Relaxed structures from a DFT study of these cases:
- an N vacancy with added 2 H near the interface of Si3N4 on Si(001)
- an N vacancy near the interface of Si3N4 on Si(001)

They can include metastable forms and reference structures, such as a clean host or a free molecule. Learned potentials proposed many of the starting structures, and made any amorphous part.

A periodic cell (H20N71Si163, charge +2, net moment 1 μB), relaxed in r2SCAN:
254
Lattice="11.5491 0 0 0 11.5491 0 0.5542 0.4135 28.1478" pbc="T T T"
N 6.854 3.513 0.02
N 11.402 5 0.069
Si 6.568 8.935 0.054
N 6.569 10.626 0.131
H 0.099 5.969 0.237
N 4.035 3.914 0.461
N 4.16 0.202 0.571
Si 9.719 0.434 0.804
Si 9.929 4.528 0.965
Si 9.717 8.442 0.982
Si 2.475 3.447 1.137
Si 5.639 3.786 1.21
Si 2.551 11.511 1.237
Si 2.81 7.723 1.329
Si 5.649 11.405 1.415
Si 5.208 7.824 1.55
Si 9.966 2.353 2.227
Si 2.122 5.66 2.344
Si 9.766 6.364 2.375
Si 5.883 5.797 2.508
Si 9.625 10.184 2.495
Si 5.992 1.912 2.583
Si 2.157 9.63 2.585
Si 2.264 1.803 2.708
Si 5.714 9.666 2.937
Si 8.033 2.165 3.732
Si 0.182 6.051 3.698
Si 0.202 2.151 3.792
Si 7.87 6.046 3.771
Si 0.092 9.889 3.772
Si 3.963 5.77 3.887
Si 7.816 9.856 3.964
Si 4.144 1.938 4.056
Si 3.833 9.745 4.224
Si 0.178 4.115 5.12
Si 7.925 4.084 5.126
Si 0.161 7.927 5.144
Si 0.161 0.231 5.199
Si 7.891 0.279 5.234
Si 7.851 7.885 5.244
Si 4.044 3.932 5.312
Si 3.952 7.699 5.319
Si 4.002 0.129 5.499
Si 9.824 4.075 6.526
Si 9.806 0.198 6.604
Si 2.06 4.047 6.57
Si 6.018 4.048 6.57
Si 2.016 7.866 6.609
Si 5.928 7.852 6.601
Si 9.804 7.873 6.556
Si 2.007 0.221 6.689
Si 6.009 0.204 6.689
Si 9.808 2.167 7.924
Si 9.807 5.968 7.946
Si 9.808 9.79 7.947
Si 2.035 2.168 7.99
Si 5.973 2.162 7.988
Si 5.965 5.949 7.971
Si 2.055 5.952 7.963
Si 2.068 9.787 7.971
Si 5.971 9.773 7.972
Si 4.003 2.179 9.297
Si 7.906 2.175 9.322
Si 4.004 5.989 9.294
Si 7.885 5.984 9.328
Si 11.708 5.966 9.342
Si 4.016 9.8 9.299
Si 7.887 9.769 9.33
Si 11.713 9.773 9.347
Si 11.682 2.176 9.352
Si 4.013 0.207 10.591
Si 7.889 0.204 10.601
Si 11.718 0.2 10.624
Si 3.993 4.095 10.679
Si 7.876 4.09 10.72
Si 11.715 4.088 10.74
Si 4.013 7.885 10.7
Si 7.882 7.871 10.744
Si 11.732 7.857 10.746
Si 5.944 0.245 11.916
Si 2.102 0.235 11.957
Si 5.906 4.111 12.043
Si 9.797 11.701 11.963
Si 2.107 4.114 12.095
Si 9.796 4.11 12.093
Si 9.807 7.847 12.117
Si 2.118 7.886 12.126
Si 5.922 7.889 12.092
Si 2.144 2.133 13.347
Si 5.872 2.14 13.305
Si 9.8 2.087 13.257
Si 5.963 9.916 13.301
Si 9.817 9.817 13.387
Si 2.077 9.906 13.354
Si 5.901 5.967 13.52
Si 2.148 5.979 13.581
Si 9.806 5.971 13.58
Si 7.844 2.036 14.518
Si 11.719 2.054 14.583
Si 4.032 10.106 14.619
Si 7.862 9.778 14.685
Si 4.019 2.204 14.793
Si 11.73 9.878 14.774
Si 7.812 5.886 14.9
Si 11.768 5.999 14.961
Si 4.059 6.008 15.056
Si 7.824 11.751 15.938
Si 7.88 3.774 16.041
Si 11.745 3.855 16.041
Si 4.12 8.273 15.974
Si 11.63 0.283 16.116
Si 7.76 7.895 16.141
Si 3.911 0.34 16.221
Si 11.849 8.039 16.251
Si 4.069 3.931 16.452
Si 9.811 3.184 17.232
H 9.589 9.803 17.183
Si 9.647 0.716 17.329
Si 9.735 8.309 17.293
Si 1.98 3.207 17.444
Si 2.371 8.732 17.42
Si 5.978 11.727 17.377
Si 5.899 8.562 17.471
Si 6.186 3.251 17.612
Si 1.856 0.457 17.671
N 6.057 10.164 18.184
H 1.431 5.344 18.272
N 2.133 10.296 18.326
N 6.267 1.582 18.432
N 2.745 7.426 18.554
N 5.642 7.4 18.746
N 9.777 4.036 18.817
H 6.382 6.707 18.827
N 6.648 4.352 18.935
N 1.345 4.512 18.87
H 11.588 7.153 18.902
H 6.798 10.132 18.897
N 4.015 5.1 19.435
Si 4.176 6.84 19.41
N 11.085 9.878 19.466
Si 9.836 11.122 19.453
Si 1.343 7.365 19.568
Si 9.787 8.665 19.602
Si 8.219 4.072 19.652
Si 11.276 4.203 19.692
Si 1.198 10.115 19.764
Si 0.555 1.175 20.019
N 8.678 9.991 20.096
Si 6.426 1.681 20.188
Si 5.379 4.295 20.176
Si 2.505 4.893 20.294
N 10.495 0.704 20.524
N 0.466 2.833 20.487
N 7.837 2.613 20.586
N 1.607 8.73 20.583
N 5.121 2.697 20.698
H 9.898 1.479 20.805
N 1.74 6.318 20.81
H 3.994 10.252 20.893
N 9.314 7.717 20.99
H 6.14 8.664 21.014
N 8.415 5.029 21.078
N 1.391 11.394 21.122
N 10.981 5.003 21.218
N 4.148 7.162 21.191
N 6.019 0.537 21.48
N 5.794 5.098 21.649
H 6.535 5.787 21.592
Si 2.577 7.715 21.553
Si 8.349 9.159 21.611
Si 9.623 6.114 21.68
H 0.581 11.097 21.682
N 3.101 4.339 21.807
N 6.625 9.166 21.759
N 4.019 10.369 21.908
Si 11.275 3.421 21.966
Si 8.313 3.567 21.974
Si 4.933 1.773 22.148
Si 4.309 5.698 22.215
N 3.213 1.53 22.344
Si 5.742 10.548 22.293
N 9.802 2.751 22.357
Si 2.745 11.427 22.396
H 11.599 8.735 22.504
Si 2.535 3.061 22.824
H 10.929 11.839 22.872
N 0.842 2.956 23.14
N 11.32 7.937 23.06
N 2.419 8.07 23.138
N 8.977 9.497 23.235
N 9.318 6.37 23.415
N 8.006 3.776 23.685
N 8.246 0.911 23.846
N 5.463 2.004 23.81
Si 9.829 8.043 23.842
N 10.91 11.495 23.832
Si 9.116 2.39 23.887
N 4.232 5.913 23.912
Si 1.114 7.397 23.947
N 2.159 10.805 23.916
N 6.074 10.795 24.002
N 1.377 5.751 24.055
H 4.48 7.893 24.235
Si 9.238 11.04 24.188
Si 6.611 0.854 24.446
N 3.088 3.488 24.362
Si 2.696 9.187 24.389
H 0.612 5.238 24.486
Si 8.403 5.29 24.473
Si 2.837 5.168 24.734
N 4.335 8.776 24.714
Si 12.004 2.721 24.798
Si 0.808 11.514 24.815
N 7.058 6.271 24.878
N 10.3 2.495 25.037
Si 5.511 5.61 25.017
Si 4.481 2.763 25.065
Si 5.588 9.739 25.295
N 1.415 8.378 25.36
N 1.298 1.469 25.527
N 10.105 8.361 25.565
N 5.245 4.108 25.783
N 11.968 4.065 25.858
N 8.815 10.804 25.858
N 9.121 4.843 26.003
N 6.593 0.986 26.186
Si 10.33 3.697 26.228
N 11.883 10.674 26.165
N 3.933 1.699 26.305
N 6.995 8.812 26.283
Si 11.668 8.993 26.288
Si 6.782 7.047 26.442
Si 8.826 9.193 26.363
N 2.823 5.312 26.469
N 4.766 10.552 26.52
N 5.207 6.487 26.564
Si 2.314 1.696 26.937
Si 5.048 0.608 26.998
H 4.082 9.999 27.02
Si 8.017 11.916 27.032
Si 1.422 4.551 27.136
Si 4.448 5.035 27.064
H 10.31 3.23 27.614
Si 8.589 5.052 27.673
N 7.809 6.558 27.682
Si 12.004 11.043 27.843
N 9.058 1.309 27.89
N 2.061 3.162 27.924
H 2.987 8.325 28.045
N 11.612 9.212 28.05
N 2.04 11.864 27.994
H 7.738 2.956 28.108
H 8.395 7.285 28.079
N 8.848 8.981 28.073

A periodic cell (H20N71Si163, charge +2, net moment 1 μB), relaxed in r2SCAN:
254
Lattice="11.5491 0 0 0 11.5491 0 0.5542 0.4135 28.1478" pbc="T T T"
N 6.861 3.505 0.03
Si 6.571 8.922 0.05
N 11.412 4.987 0.079
N 6.578 10.613 0.137
H 0.111 5.957 0.242
N 4.04 3.905 0.466
N 4.166 0.183 0.576
Si 9.727 0.427 0.8
Si 9.934 4.524 0.968
Si 9.722 8.434 0.978
Si 2.48 3.438 1.139
Si 5.642 3.781 1.215
Si 2.555 11.502 1.242
Si 2.808 7.721 1.332
Si 5.656 11.395 1.418
Si 5.207 7.822 1.551
Si 9.964 2.351 2.229
Si 2.122 5.659 2.349
Si 9.768 6.363 2.379
Si 5.881 5.797 2.512
Si 9.626 10.178 2.494
Si 5.99 1.909 2.587
Si 2.154 9.627 2.592
Si 2.263 1.8 2.714
Si 5.712 9.661 2.943
Si 8.03 2.174 3.735
Si 0.181 6.058 3.703
Si 0.199 2.159 3.795
Si 7.867 6.056 3.774
Si 0.088 9.895 3.774
Si 3.961 5.779 3.891
Si 7.813 9.865 3.964
Si 4.14 1.949 4.06
Si 3.829 9.755 4.227
Si 0.168 4.126 5.127
Si 7.917 4.096 5.13
Si 0.152 7.937 5.149
Si 0.151 0.241 5.201
Si 7.883 0.291 5.235
Si 7.844 7.898 5.247
Si 4.036 3.945 5.319
Si 3.945 7.71 5.324
Si 3.991 0.141 5.5
Si 9.812 4.095 6.535
Si 9.796 0.216 6.604
Si 2.05 4.066 6.576
Si 6.01 4.07 6.577
Si 2.007 7.887 6.612
Si 5.919 7.876 6.603
Si 9.794 7.895 6.562
Si 1.996 0.239 6.689
Si 5.998 0.224 6.685
Si 9.792 2.183 7.926
Si 2.019 2.187 7.992
Si 5.958 2.18 7.987
Si 2.039 5.975 7.967
Si 5.951 5.978 7.975
Si 9.788 5.994 7.955
Si 2.053 9.81 7.975
Si 5.954 9.801 7.972
Si 9.792 9.814 7.953
Si 3.987 2.202 9.296
Si 7.888 2.193 9.323
Si 3.988 6.022 9.296
Si 7.863 6.026 9.341
Si 11.691 5.999 9.347
Si 4 9.834 9.303
Si 7.865 9.809 9.331
Si 11.665 2.2 9.353
Si 11.698 9.806 9.351
Si 3.991 0.239 10.602
Si 7.864 0.233 10.622
Si 11.698 0.231 10.634
Si 3.972 4.122 10.671
Si 7.849 4.115 10.705
Si 11.689 4.116 10.736
Si 3.991 7.923 10.703
Si 7.85 7.929 10.755
Si 11.71 7.894 10.751
Si 5.913 0.28 11.94
Si 9.779 0.191 11.977
Si 2.08 0.276 11.97
Si 5.886 4.134 12.03
Si 2.084 4.149 12.083
Si 9.762 4.148 12.076
Si 2.098 7.931 12.13
Si 5.887 7.943 12.109
Si 9.781 7.915 12.117
Si 9.766 2.136 13.255
Si 5.84 2.181 13.325
Si 2.113 2.183 13.354
Si 2.049 9.95 13.37
Si 9.813 9.873 13.425
Si 5.904 9.969 13.35
Si 5.887 5.993 13.49
Si 9.751 6.024 13.536
Si 2.123 6.014 13.562
Si 7.817 2.07 14.529
Si 11.682 2.143 14.581
Si 7.834 9.805 14.688
Si 3.959 10.169 14.694
Si 3.979 2.281 14.814
Si 11.738 9.952 14.829
Si 7.781 5.911 14.891
Si 11.704 6.067 14.885
Si 4.058 6.024 15.01
Si 4.115 8.251 15.937
Si 7.784 11.771 15.937
Si 11.661 3.987 15.993
Si 11.631 0.4 16.145
Si 7.86 3.807 16.054
Si 7.729 7.917 16.135
Si 11.804 8.042 16.223
Si 3.842 0.459 16.296
Si 4.057 4.016 16.464
Si 9.801 3.234 17.245
H 9.558 9.803 17.176
Si 9.614 0.758 17.308
Si 9.706 8.307 17.283
Si 2.348 8.477 17.369
Si 5.941 11.755 17.39
Si 1.883 3.632 17.453
Si 5.861 8.553 17.467
Si 6.183 3.275 17.633
Si 1.763 1.207 17.651
N 5.962 10.172 18.187
N 2.242 10.017 18.297
N 6.27 1.591 18.442
H 3.182 10.386 18.432
N 2.733 7.246 18.535
N 5.618 7.382 18.732
N 9.823 4.029 18.846
H 6.394 6.733 18.844
N 1.36 4.526 18.923
H 11.546 7.047 18.914
H 6.672 10.138 18.928
N 6.683 4.344 18.958
N 11.151 9.846 19.328
N 4.056 5.025 19.447
Si 4.173 6.758 19.403
Si 9.902 11.096 19.371
Si 1.329 7.154 19.545
Si 9.838 8.635 19.583
Si 8.261 4.057 19.665
Si 11.358 4.198 19.713
Si 1.248 9.965 19.709
Si 0.678 1.22 19.988
N 8.775 9.986 20.098
Si 6.458 1.666 20.201
Si 5.42 4.269 20.207
Si 2.51 4.804 20.262
N 10.619 0.688 20.392
N 7.873 2.587 20.585
N 0.491 2.807 20.561
N 1.552 8.586 20.56
H 10.015 1.462 20.666
N 5.158 2.672 20.721
N 1.752 6.211 20.857
H 4.012 10.066 20.932
N 9.362 7.697 20.979
H 6.178 8.624 21.013
N 1.475 11.332 20.979
N 8.433 5.006 21.096
N 4.143 7.114 21.177
N 10.991 4.971 21.253
N 6.045 0.512 21.486
Si 2.552 7.621 21.541
H 0.636 11.079 21.522
H 6.546 5.776 21.629
Si 8.401 9.146 21.596
N 5.816 5.075 21.68
Si 9.65 6.086 21.689
N 6.674 9.156 21.728
N 3.134 4.281 21.806
N 4.057 10.324 21.916
Si 11.28 3.392 21.997
Si 8.339 3.536 21.982
Si 4.948 1.745 22.154
Si 4.306 5.648 22.212
N 3.222 1.49 22.336
Si 5.779 10.52 22.287
N 9.814 2.695 22.368
Si 2.775 11.385 22.358
H 11.612 8.675 22.475
Si 2.545 3.029 22.829
H 10.954 11.795 22.86
N 11.328 7.904 23.066
N 2.422 8.037 23.12
N 0.853 2.931 23.17
N 8.999 9.48 23.232
N 9.319 6.356 23.419
N 8.025 3.752 23.692
N 5.471 1.975 23.818
Si 9.839 8.022 23.845
N 10.921 11.48 23.829
N 8.253 0.886 23.856
Si 9.127 2.361 23.9
N 4.232 5.887 23.912
Si 1.125 7.368 23.946
N 2.154 10.778 23.871
N 6.091 10.766 24.001
N 1.383 5.722 24.064
H 4.484 7.87 24.229
Si 9.252 11.02 24.189
Si 6.62 0.826 24.449
N 3.099 3.457 24.37
Si 2.702 9.161 24.359
H 0.614 5.21 24.487
Si 8.408 5.271 24.474
Si 2.844 5.138 24.735
N 4.339 8.756 24.706
Si 12.01 2.695 24.818
Si 0.824 11.495 24.801
N 7.061 6.25 24.88
Si 5.513 5.59 25.014
N 10.305 2.467 25.058
Si 4.492 2.741 25.071
Si 5.591 9.715 25.292
N 1.427 8.36 25.35
N 1.314 1.442 25.533
N 10.116 8.342 25.567
N 5.256 4.089 25.788
N 11.97 4.041 25.875
N 8.832 10.785 25.863
N 9.126 4.829 26.008
N 6.599 0.96 26.189
Si 10.331 3.679 26.238
N 11.908 10.654 26.156
N 3.945 1.68 26.315
N 7.001 8.795 26.284
Si 11.682 8.976 26.28
Si 6.785 7.029 26.44
Si 8.836 9.173 26.364
N 2.829 5.289 26.472
N 4.773 10.53 26.52
N 5.209 6.471 26.563
Si 2.325 1.679 26.941
Si 5.056 0.584 27.001
H 4.071 9.982 27.001
Si 8.026 11.898 27.033
Si 1.429 4.534 27.143
Si 4.455 5.019 27.064
H 10.303 3.228 27.63
Si 8.594 5.043 27.674
N 7.809 6.545 27.685
Si 12.013 11.03 27.835
N 9.061 1.297 27.892
N 2.068 3.145 27.931
H 2.984 8.323 28.049
N 11.616 9.202 28.046
N 2.047 11.85 28
H 7.739 2.946 28.116
H 8.395 7.275 28.079
N 8.851 8.966 28.075

A periodic cell (H20N71Si163, charge +1), relaxed in r2SCAN:
254
Lattice="11.5491 0 0 0 11.5491 0 0.5542 0.4135 28.1478" pbc="T T T"
N 6.851 3.522 0.023
N 11.394 5.013 0.065
Si 6.57 8.946 0.061
N 6.562 10.636 0.123
H 0.103 5.976 0.249
N 4.036 3.929 0.467
N 4.162 0.219 0.573
Si 9.713 0.448 0.808
Si 9.928 4.537 0.976
Si 9.715 8.454 0.989
Si 2.474 3.46 1.146
Si 5.639 3.796 1.22
Si 2.552 11.52 1.242
Si 2.811 7.731 1.327
Si 5.65 11.415 1.417
Si 5.207 7.831 1.55
Si 9.966 2.362 2.223
Si 2.12 5.669 2.341
Si 9.764 6.374 2.373
Si 5.883 5.807 2.511
Si 9.621 10.201 2.49
Si 5.991 1.919 2.584
Si 2.16 9.641 2.579
Si 2.263 1.808 2.707
Si 5.715 9.679 2.933
Si 8.033 2.171 3.731
Si 0.179 6.06 3.7
Si 0.199 2.155 3.793
Si 7.869 6.053 3.775
Si 0.094 9.893 3.769
Si 3.96 5.778 3.887
Si 7.818 9.856 3.962
Si 4.141 1.941 4.059
Si 3.836 9.743 4.222
Si 0.176 4.119 5.114
Si 7.923 4.088 5.124
Si 0.159 7.934 5.14
Si 0.159 0.234 5.195
Si 7.887 0.281 5.229
Si 7.847 7.892 5.244
Si 4.04 3.939 5.306
Si 3.943 7.708 5.319
Si 3.999 0.133 5.494
Si 9.821 4.077 6.523
Si 9.804 0.197 6.6
Si 2.055 4.048 6.567
Si 6.013 4.049 6.568
Si 2.013 7.86 6.612
Si 5.923 7.851 6.601
Si 9.803 7.873 6.555
Si 2.006 0.218 6.688
Si 6.005 0.203 6.686
Si 9.804 2.168 7.918
Si 9.802 5.968 7.945
Si 9.801 9.788 7.946
Si 2.03 2.169 7.986
Si 5.968 2.163 7.983
Si 2.044 5.951 7.963
Si 5.958 5.952 7.968
Si 2.059 9.784 7.971
Si 5.965 9.773 7.971
Si 3.997 2.174 9.295
Si 7.902 2.171 9.318
Si 11.677 2.172 9.35
Si 3.997 5.982 9.292
Si 7.876 5.978 9.324
Si 11.702 5.958 9.343
Si 4.01 9.797 9.3
Si 7.881 9.767 9.33
Si 11.709 9.77 9.348
Si 4.005 0.205 10.594
Si 7.882 0.204 10.603
Si 11.707 0.198 10.625
Si 3.985 4.091 10.679
Si 7.867 4.087 10.716
Si 11.704 4.084 10.742
Si 4.004 7.879 10.699
Si 7.87 7.865 10.742
Si 11.719 7.85 10.747
Si 5.938 0.241 11.919
Si 2.092 0.228 11.958
Si 5.898 4.102 12.043
Si 9.791 11.697 11.966
Si 2.099 4.104 12.095
Si 9.785 4.101 12.089
Si 9.794 7.835 12.116
Si 2.107 7.878 12.123
Si 5.913 7.883 12.092
Si 5.86 2.136 13.313
Si 9.788 2.085 13.26
Si 5.947 9.912 13.302
Si 2.133 2.127 13.352
Si 9.798 9.806 13.382
Si 2.065 9.896 13.353
Si 5.893 5.96 13.519
Si 2.137 5.969 13.581
Si 9.791 5.958 13.578
Si 7.836 2.031 14.52
Si 11.708 2.046 14.585
Si 4.018 10.1 14.619
Si 7.849 9.775 14.683
Si 4.006 2.188 14.8
Si 11.712 9.852 14.761
Si 7.803 5.881 14.903
Si 11.753 5.978 14.958
Si 4.052 6.005 15.05
Si 7.795 11.748 15.939
Si 7.875 3.768 16.048
Si 4.106 8.265 15.974
Si 11.598 0.257 16.09
Si 11.746 3.842 16.06
Si 7.752 7.893 16.141
Si 3.877 0.327 16.235
Si 11.832 8.011 16.243
Si 4.064 3.931 16.449
Si 9.806 3.146 17.227
H 9.593 9.788 17.188
Si 9.627 0.683 17.323
Si 9.729 8.293 17.297
Si 1.993 3.164 17.443
Si 2.343 8.707 17.406
Si 5.952 11.73 17.377
Si 5.893 8.571 17.46
Si 6.177 3.248 17.614
Si 1.8 0.376 17.652
N 6.042 10.167 18.185
H 1.426 5.322 18.321
N 2.081 10.242 18.293
N 6.25 1.584 18.441
N 2.736 7.424 18.567
N 5.652 7.418 18.75
N 9.774 3.988 18.836
H 6.38 6.711 18.811
N 6.644 4.352 18.942
N 1.338 4.507 18.94
H 11.589 7.17 18.931
H 6.797 10.132 18.883
N 4.026 5.134 19.442
Si 4.186 6.874 19.41
N 11.075 9.871 19.494
Si 9.809 11.102 19.453
Si 1.343 7.407 19.594
Si 9.789 8.658 19.607
Si 8.204 4.058 19.665
Si 11.251 4.227 19.68
Si 1.208 10.159 19.805
Si 0.505 0.997 20.052
N 8.649 9.966 20.081
Si 6.394 1.681 20.195
Si 5.375 4.302 20.184
Si 2.537 4.988 20.315
N 10.417 0.707 20.528
N 0.473 2.751 20.495
H 1.475 2.944 20.53
N 7.809 2.614 20.607
N 1.623 8.762 20.601
N 5.097 2.709 20.707
H 9.825 1.482 20.811
N 1.731 6.365 20.846
H 3.993 10.301 20.881
N 9.302 7.709 20.995
H 6.13 8.691 20.999
N 1.52 11.466 20.966
N 8.425 5.023 21.082
N 10.99 4.976 21.218
N 4.154 7.179 21.197
N 5.986 0.541 21.483
H 6.528 5.805 21.59
Si 2.592 7.766 21.569
Si 8.329 9.16 21.608
N 5.796 5.107 21.658
Si 9.611 6.124 21.693
N 3.083 4.352 21.81
N 6.604 9.175 21.762
N 3.986 10.378 21.901
Si 11.249 3.441 22.024
Si 8.29 3.57 21.988
Si 4.901 1.772 22.157
Si 4.318 5.726 22.228
Si 5.703 10.55 22.3
Si 2.652 11.434 22.311
N 3.185 1.551 22.369
N 9.791 2.754 22.35
H 11.605 8.76 22.515
H 11.052 11.478 22.807
Si 2.548 3.075 22.863
N 11.324 7.948 23.055
N 0.846 2.991 23.151
N 2.431 8.072 23.159
N 8.971 9.499 23.225
N 9.327 6.369 23.423
N 8.011 3.775 23.696
N 8.235 0.914 23.839
N 5.456 2.017 23.811
Si 9.835 8.058 23.842
N 10.909 11.475 23.818
Si 9.116 2.378 23.891
N 4.237 5.926 23.921
N 2.134 10.812 23.886
Si 1.115 7.415 23.957
N 6.062 10.804 24.003
N 1.373 5.767 24.074
Si 9.24 11.045 24.177
H 4.464 7.905 24.255
Si 6.601 0.86 24.445
N 3.093 3.516 24.386
Si 2.689 9.219 24.386
H 0.619 5.257 24.531
Si 8.409 5.29 24.487
N 4.326 8.794 24.723
Si 12.007 2.723 24.809
Si 2.837 5.196 24.753
Si 0.803 11.509 24.804
N 7.065 6.275 24.879
N 10.304 2.497 25.034
Si 5.518 5.618 25.028
Si 4.485 2.773 25.078
Si 5.583 9.75 25.302
N 1.409 8.401 25.363
N 1.304 1.47 25.52
N 10.103 8.377 25.562
N 5.25 4.119 25.793
N 8.811 10.817 25.849
N 11.97 4.069 25.863
N 9.124 4.84 26.011
N 6.589 0.998 26.183
Si 10.332 3.693 26.239
N 11.884 10.694 26.174
N 3.933 1.709 26.309
N 6.995 8.822 26.278
Si 11.666 9.015 26.295
Si 6.789 7.061 26.444
Si 8.824 9.209 26.362
N 2.823 5.333 26.483
N 4.764 10.565 26.525
N 5.214 6.498 26.566
Si 2.313 1.702 26.939
Si 5.049 0.619 27.005
H 4.082 10.012 27.028
Si 8.014 11.927 27.031
Si 1.422 4.56 27.146
Si 4.451 5.051 27.076
H 10.325 3.221 27.619
Si 8.592 5.056 27.683
N 7.821 6.567 27.676
N 9.057 1.32 27.881
N 2.063 3.171 27.924
Si 12.003 11.061 27.853
H 2.991 8.333 28.042
N 2.043 11.874 27.994
H 7.738 2.965 28.119
H 8.402 7.296 28.079
N 8.848 8.994 28.07
N 11.609 9.227 28.055
